Relaxed structures: Im-3m Na(110) on R-3m CaCN2(01-12)

3 cells of Na(110) on 2 of CaCN2(01-12), with [1-1-1] along [2-1-10]; the film is strained by +5.0% and +1.2% in the plane and −2.5% along its normal. The learned potential PET-MAD placed the film on the substrate, for up to three pairs of terminations. DFT then relaxed up to 6 Å on each side of the interface, with the rest of the substrate held and the rest of the film rigid, and the same atoms of each slab alone.

The interface (C14Ca14N28Na12), relaxed in r2SCAN+rVV10:
68
Lattice="3.6669 0 0 0 10.7578 0 0 0 43.2" pbc="T T F"
N 1.835 1.681 6.948
N 1.835 7.06 6.948
C 1.836 0.521 7.312
C 1.836 5.9 7.312
Ca 0.003 3.148 7.39
Ca 0.003 8.527 7.39
N 1.837 4.724 7.703
N 1.837 10.103 7.703
N 0 2.965 9.79
N 0 8.344 9.79
Ca 1.835 4.524 10.209
Ca 1.835 9.903 10.209
C 0 1.831 10.25
C 0 7.21 10.25
N 0.001 0.696 10.712
N 0.001 6.075 10.712
N 1.833 4.2 12.67
N 1.833 9.578 12.67
Ca 0 0.379 13.154
C 1.833 3.069 13.154
Ca 0 5.758 13.154
C 1.833 8.448 13.154
N 1.833 1.938 13.638
N 1.833 7.317 13.638
N 0 0.071 15.589
N 0 5.449 15.589
Ca 1.833 1.629 16.073
C 0 4.319 16.073
Ca 1.833 7.008 16.073
C 0 9.697 16.073
N 0 3.188 16.558
N 0 8.567 16.558
N 1.833 1.321 18.509
N 1.833 6.699 18.509
C 1.833 0.19 18.993
Ca 0 2.879 18.993
C 1.833 5.568 18.993
Ca 0 8.258 18.993
N 1.833 4.438 19.477
N 1.833 9.817 19.477
N 3.649 2.567 21.421
N 0.058 7.971 21.43
C 0.032 1.44 21.905
Ca 1.817 4.128 21.891
C 0.018 6.83 21.878
Ca 1.899 9.52 21.932
N 3.645 5.689 22.328
N 0.08 0.313 22.39
N 1.789 3.912 24.319
N 1.963 9.271 24.399
C 1.89 2.75 24.723
Ca 3.628 5.462 24.738
Ca 0.139 0.081 24.818
C 1.872 8.106 24.796
N 1.994 1.612 25.157
N 1.783 6.952 25.194
Na 2.581 2.571 27.48
Na 1.556 6.617 27.69
Na 2.215 9.915 28.278
Na 2.596 4.601 30.313
Na 0.775 1.202 30.49
Na 0.107 8.048 30.613
Na 3.631 2.818 33.409
Na 1.187 6.404 33.409
Na 2.409 9.99 33.409
Na 1.187 1.029 36.29
Na 2.409 4.615 36.29
Na 3.632 8.201 36.29

The strained slab of Im-3m Na(110) alone (Na12), relaxed in r2SCAN+rVV10:
12
Lattice="3.6669 0 0 0 10.7578 0 0 0 22.4" pbc="T T F"
Na 0.029 2.684 6.963
Na 1.254 6.271 6.972
Na 2.477 9.86 6.966
Na 1.246 0.889 9.703
Na 2.474 4.473 9.704
Na 0.011 8.061 9.704
Na 0.049 2.702 12.628
Na 1.271 6.288 12.628
Na 2.493 9.874 12.628
Na 1.271 0.913 15.509
Na 2.493 4.499 15.509
Na 0.049 8.085 15.509
